Relaxed structures: Ca2Zn3In

In Ca2Zn3In, one In atom in 4 was replaced by Ga, Ag or Hg. All runs used one cell of 24 atoms, in which the atoms and the lattice relaxed.

Ca2Zn3In (Cm), relaxed in HSE06:
{"group": "Cm", "cell": {"a": 10.857, "b": 4.643, "c": 7.46, "beta": 132.39}, "sites": [["Ca", "2a", 0.0049, 0, 0.0048], ["Ca", "2a", 0.0913, 0, 0.5947], ["In", "2a", 0.2119, 0.5, 0.4093], ["Zn", "2a", 0.2127, 0.5, 0.0159], ["Zn", "2a", 0.3745, 0, 0.1814], ["Zn", "2a", 0.395, 0, 0.6017]]}

Ca2Zn3In (Cm), relaxed in HISS:
{"group": "Cm", "cell": {"a": 10.849, "b": 4.633, "c": 7.46, "beta": 132.47}, "sites": [["Ca", "2a", 0.0055, 0, 0.0053], ["Ca", "2a", 0.0904, 0, 0.594], ["In", "2a", 0.2123, 0.5, 0.4096], ["Zn", "2a", 0.2128, 0.5, 0.0165], ["Zn", "2a", 0.3748, 0, 0.1801], ["Zn", "2a", 0.3943, 0, 0.6022]]}

Ga substituting for In in Ca2Zn3In (Cm), 1 in 4, relaxed in r2SCAN:
24
Lattice="-5.0229 -4.5498 5.3984 5.0229 -4.5498 -5.3984 5.6521 -4.5498 5.4182" pbc="T T T"
Ca 5.015 -4.55 -5.36
Ga 5.127 -4.55 -2.2
Zn 2.262 -6.835 -0.995
Zn 2.262 -2.264 -0.995
Zn 3.174 -4.55 -0.168
Ca 5.31 -6.764 -0.043
Zn 4.403 -4.55 2.148
Zn 4.442 -9.1 2.153
Ca 7.674 -9.1 2.199
Zn -0.868 -6.897 2.219
Ca 2.302 -6.861 2.187
Zn -0.868 -2.203 2.219
Ca 2.302 -2.238 2.187
In 5.427 -11.386 3.212
In 5.427 -6.813 3.212
In 0.121 -4.55 3.216
Zn 2.507 -9.1 4.412
Zn 2.626 -4.55 4.404
Zn 3.465 -11.369 5.346
Zn 3.465 -6.83 5.346
Zn -1.857 -4.55 5.309
Ca 5.63 -9.1 5.404
Ca 0.287 -6.885 5.355
Ca 2.655 -9.1 7.603

Ga substituting for In in Ca2Zn3In (Cm), 1 in 4, relaxed in PBEsol:
24
Lattice="-4.9517 -4.5226 5.3341 4.9517 -4.5226 -5.3341 5.5929 -4.5226 5.3732" pbc="T T T"
Ca 4.954 -4.523 -5.287
Ga 5.062 -4.523 -2.16
Zn 2.251 -6.795 -0.997
Zn 2.251 -2.25 -0.997
Zn 3.138 -4.523 -0.163
Ca 5.255 -6.726 -0.024
Zn 4.337 -4.523 2.136
Zn 4.37 -9.045 2.158
Ca 7.567 -9.045 2.178
Zn -0.871 -6.855 2.204
Ca 2.266 -6.817 2.156
Zn -0.871 -2.191 2.204
Ca 2.266 -2.228 2.156
In 5.366 -11.321 3.196
In 5.366 -6.77 3.196
In 0.128 -4.523 3.188
Zn 2.623 -4.523 4.348
Zn 2.507 -9.045 4.352
Zn 3.433 -11.3 5.306
Ca 0.303 -6.842 5.31
Zn 3.433 -6.79 5.306
Zn -1.826 -4.523 5.256
Ca 5.581 -9.045 5.366
Ca 2.625 -9.045 7.518

Ga substituting for In in Ca2Zn3In (Cm), 1 in 4, relaxed in HSE06:
24
Lattice="-5.067 -4.6118 5.443 5.067 -4.6118 -5.443 5.7526 -4.6118 5.5105" pbc="T T T"
Ca 5.054 -4.612 -5.416
Ga 5.193 -4.612 -2.211
Zn 2.258 -6.93 -0.986
Zn 2.258 -2.294 -0.986
Zn 3.22 -4.612 -0.156
Ca 5.377 -6.863 -0.026
Zn 4.537 -9.224 2.197
Zn -0.849 -6.988 2.239
Ca 2.35 -6.953 2.231
Zn 4.499 -4.612 2.192
Ca 2.35 -2.27 2.231
Zn -0.849 -2.236 2.239
Ca 7.794 -9.224 2.271
In 0.138 -4.612 3.245
In 5.518 -11.54 3.267
In 5.518 -6.907 3.267
Zn 2.536 -9.224 4.487
Zn 2.648 -4.612 4.485
Zn 3.536 -11.523 5.429
Ca 0.31 -6.972 5.417
Zn 3.536 -6.925 5.429
Zn -1.86 -4.612 5.369
Ca 5.731 -9.224 5.488
Ca 2.724 -9.224 7.714

Ga substituting for In in Ca2Zn3In (Cm), 1 in 4, relaxed in HISS:
24
Lattice="-5.0679 -4.6004 5.4407 5.0679 -4.6004 -5.4407 5.7416 -4.6004 5.4969" pbc="T T T"
Ca 5.051 -4.6 -5.417
Ga 5.187 -4.6 -2.215
Zn 2.247 -6.913 -0.981
Zn 2.247 -2.288 -0.981
Zn 3.219 -4.6 -0.162
Ca 5.368 -6.846 -0.035
Zn 4.542 -9.201 2.185
Zn -0.841 -6.971 2.235
Ca 2.351 -6.936 2.23
Zn 4.502 -4.6 2.184
Ca 2.351 -2.265 2.23
Zn -0.841 -2.23 2.235
Ca 7.791 -9.201 2.264
In 0.131 -4.6 3.239
In 5.507 -11.511 3.254
In 5.507 -6.891 3.254
Zn 2.516 -9.201 4.485
Zn 2.631 -4.6 4.482
Zn 3.529 -11.494 5.413
Ca 0.3 -6.955 5.406
Zn 3.529 -6.908 5.413
Zn -1.862 -4.6 5.361
Ca 5.716 -9.201 5.472
Ca 2.718 -9.201 7.704

Ag substituting for In in Ca2Zn3In (Cm), 1 in 4, relaxed in r2SCAN:
24
Lattice="-5.0328 -4.5881 5.4051 5.0328 -4.5881 -5.4051 5.6329 -4.5881 5.3969" pbc="T T T"
Ag 5.124 -4.588 -2.208
Zn 2.304 -6.882 -1.022
Zn 2.304 -2.294 -1.022
Zn 3.133 -4.588 -0.129
Ca 5.317 -6.821 -0.046
Ca -0.002 -4.588 0.003
Ca 0.016 -9.176 0.054
Zn 4.379 -4.588 2.144
Zn 4.412 -9.176 2.156
Ca 7.654 -9.176 2.168
Zn -0.941 -6.905 2.243
Ca 2.276 -6.93 2.155
Zn -0.941 -2.271 2.243
Ca 2.276 -2.247 2.155
In 5.415 -11.477 3.206
In 5.415 -6.876 3.206
In 0.123 -4.588 3.224
Zn 2.574 -9.176 4.368
Zn 2.643 -4.588 4.365
Zn 3.465 -11.477 5.32
Zn 3.465 -6.876 5.32
Zn -1.865 -4.588 5.29
Ca 0.284 -6.943 5.359
Ca 2.581 -9.176 7.569

Ag substituting for In in Ca2Zn3In (Cm), 1 in 4, relaxed in PBEsol:
24
Lattice="-4.9643 -4.5577 5.3406 4.9643 -4.5577 -5.3406 5.5756 -4.5577 5.3505" pbc="T T T"
Ag 5.059 -4.558 -2.167
Zn 2.281 -6.841 -1.016
Zn 2.281 -2.275 -1.016
Zn 3.105 -4.558 -0.138
Ca 5.263 -6.777 -0.033
Ca 0.005 -4.558 0.005
Ca 0.024 -9.115 0.068
Ca 2.242 -6.885 2.129
Zn 4.315 -4.558 2.131
Ca 2.242 -2.231 2.129
Zn 4.35 -9.115 2.151
Ca 7.555 -9.115 2.151
Zn -0.934 -6.863 2.226
Zn -0.934 -2.252 2.226
In 5.356 -11.406 3.186
In 5.356 -6.825 3.186
In 0.133 -4.558 3.192
Zn 2.559 -9.115 4.31
Zn 2.636 -4.558 4.314
Zn -1.83 -4.558 5.233
Zn 3.432 -11.399 5.28
Ca 0.298 -6.896 5.308
Zn 3.432 -6.832 5.28
Ca 2.557 -9.115 7.484

Ag substituting for In in Ca2Zn3In (Cm), 1 in 4, relaxed in HSE06:
24
Lattice="-5.076 -4.6542 5.4527 5.076 -4.6542 -5.4527 5.7371 -4.6542 5.4965" pbc="T T T"
Ag 5.188 -4.654 -2.217
Zn 2.305 -6.983 -1.017
Zn 2.305 -2.325 -1.017
Zn 3.183 -4.654 -0.118
Ca 0.014 -9.308 0.039
Ca 5.386 -6.931 -0.02
Zn 4.503 -9.308 2.203
Ca 7.774 -9.308 2.249
Ca 2.325 -7.025 2.193
Zn 4.476 -4.654 2.192
Ca 2.325 -2.284 2.193
Zn -0.923 -7.004 2.273
Zn -0.923 -2.305 2.273
In 5.506 -11.641 3.266
In 5.506 -6.976 3.266
In 0.142 -4.654 3.254
Zn 2.611 -9.308 4.443
Zn 2.668 -4.654 4.452
Zn -1.868 -4.654 5.349
Zn 3.538 -11.644 5.412
Ca 0.31 -7.032 5.433
Zn 3.538 -6.973 5.412
Ca 5.738 -9.308 5.491
Ca 2.652 -9.308 7.687

Ag substituting for In in Ca2Zn3In (Cm), 1 in 4, relaxed in HISS:
24
Lattice="-5.0751 -4.6456 5.4499 5.0751 -4.6456 -5.4499 5.7308 -4.6456 5.4887" pbc="T T T"
Ag 5.181 -4.646 -2.217
Zn 2.3 -6.969 -1.013
Zn 2.3 -2.322 -1.013
Zn 3.177 -4.646 -0.112
Ca 0.01 -9.291 0.031
Ca 5.378 -6.922 -0.023
Zn 4.508 -9.291 2.196
Ca 7.773 -9.291 2.248
Ca 2.328 -7.01 2.193
Zn 4.482 -4.646 2.188
Ca 2.328 -2.281 2.193
Zn -0.922 -6.983 2.268
Zn -0.922 -2.308 2.268
In 0.137 -4.646 3.25
In 5.499 -11.617 3.258
In 5.499 -6.965 3.258
Zn 2.612 -9.291 4.446
Zn 2.652 -4.646 4.454
Zn -1.87 -4.646 5.342
Zn 3.535 -11.625 5.399
Ca 0.303 -7.015 5.427
Zn 3.535 -6.957 5.399
Ca 5.729 -9.291 5.48
Ca 2.649 -9.291 7.683

Hg substituting for In in Ca2Zn3In (Cm), 1 in 4, relaxed in r2SCAN:
24
Lattice="-5.032 -4.5884 5.4068 5.032 -4.5884 -5.4068 5.6628 -4.5884 5.4272" pbc="T T T"
Ca 5.032 -4.588 -5.39
Hg 5.168 -4.588 -2.233
Zn 2.294 -6.883 -1.008
Zn 2.294 -2.293 -1.008
Zn 3.131 -4.588 -0.087
Ca 5.324 -6.836 -0.032
Zn 4.439 -9.177 2.166
Ca 7.692 -9.177 2.207
Zn -0.939 -6.878 2.213
Ca 2.3 -6.913 2.182
Zn 4.411 -4.588 2.173
Zn -0.939 -2.299 2.213
Ca 2.3 -2.263 2.182
In 5.443 -11.471 3.221
In 5.443 -6.882 3.221
In 0.124 -4.588 3.227
Zn 2.626 -9.177 4.414
Zn 2.628 -4.588 4.409
Zn 3.479 -11.481 5.342
Zn 3.479 -6.873 5.342
Zn -1.865 -4.588 5.311
Ca 5.649 -9.177 5.425
Ca 0.292 -6.929 5.375
Ca 2.621 -9.177 7.604

Hg substituting for In in Ca2Zn3In (Cm), 1 in 4, relaxed in PBEsol:
24
Lattice="-4.9599 -4.5584 5.3467 4.9599 -4.5584 -5.3467 5.6021 -4.5584 5.3857" pbc="T T T"
Hg 5.095 -4.558 -2.188
Zn 2.275 -6.841 -1.004
Zn 2.275 -2.276 -1.004
Zn 3.1 -4.558 -0.089
Ca 0.007 -9.117 0.027
Ca 5.267 -6.795 -0.013
Ca -0.004 -4.558 0.004
Zn 4.375 -9.117 2.16
Ca 7.588 -9.117 2.19
Ca 2.265 -6.869 2.155
Zn -0.933 -6.835 2.194
Zn 4.344 -4.558 2.166
Zn -0.933 -2.282 2.194
Ca 2.265 -2.248 2.155
In 5.382 -11.398 3.206
In 5.382 -6.836 3.206
In 0.129 -4.558 3.2
Zn 2.611 -9.117 4.361
Zn 2.619 -4.558 4.36
Zn 3.446 -11.403 5.303
Ca 0.307 -6.88 5.334
Zn 3.446 -6.83 5.303
Zn -1.831 -4.558 5.259
Ca 2.593 -9.117 7.524

Hg substituting for In in Ca2Zn3In (Cm), 1 in 4, relaxed in HSE06:
24
Lattice="-5.0745 -4.6532 5.4529 5.0745 -4.6532 -5.4529 5.7612 -4.6532 5.5205" pbc="T T T"
Ca 5.073 -4.653 -5.445
Hg 5.221 -4.653 -2.24
Zn 2.292 -6.983 -1
Zn 2.292 -2.324 -1
Zn 3.178 -4.653 -0.076
Ca 5.39 -6.94 -0.012
Zn 4.531 -9.306 2.209
Zn -0.914 -6.977 2.236
Ca 2.346 -7.008 2.223
Zn 4.506 -4.653 2.217
Zn -0.914 -2.33 2.236
Ca 2.346 -2.298 2.223
Ca 7.807 -9.306 2.281
In 5.533 -11.634 3.276
In 5.533 -6.979 3.276
In 0.141 -4.653 3.253
Zn 2.646 -9.306 4.488
Zn 2.646 -4.653 4.493
Zn 3.548 -11.645 5.427
Ca 0.316 -7.02 5.441
Zn 3.548 -6.968 5.427
Zn -1.866 -4.653 5.368
Ca 5.744 -9.306 5.507
Ca 2.694 -9.306 7.716

Hg substituting for In in Ca2Zn3In (Cm), 1 in 4, relaxed in HISS:
24
Lattice="-5.0745 -4.6432 5.4504 5.0745 -4.6432 -5.4504 5.7525 -4.6432 5.5099" pbc="T T T"
Hg 5.215 -4.643 -2.244
Zn 2.284 -6.967 -0.995
Zn 2.284 -2.319 -0.995
Zn 3.175 -4.643 -0.076
Ca 5.382 -6.927 -0.019
Ca 10.821 -9.286 0.062
Zn 4.535 -9.286 2.2
Zn -0.906 -6.96 2.232
Ca 2.348 -6.992 2.223
Zn 4.512 -4.643 2.209
Zn -0.906 -2.326 2.232
Ca 2.348 -2.294 2.223
Ca 7.804 -9.286 2.277
In 0.136 -4.643 3.247
In 5.525 -11.608 3.265
In 5.525 -6.964 3.265
Zn 2.634 -9.286 4.487
Zn 2.628 -4.643 4.493
Zn 3.543 -11.622 5.415
Ca 0.307 -7.003 5.431
Zn 3.543 -6.951 5.415
Zn -1.868 -4.643 5.361
Ca 5.731 -9.286 5.492
Ca 2.692 -9.286 7.71
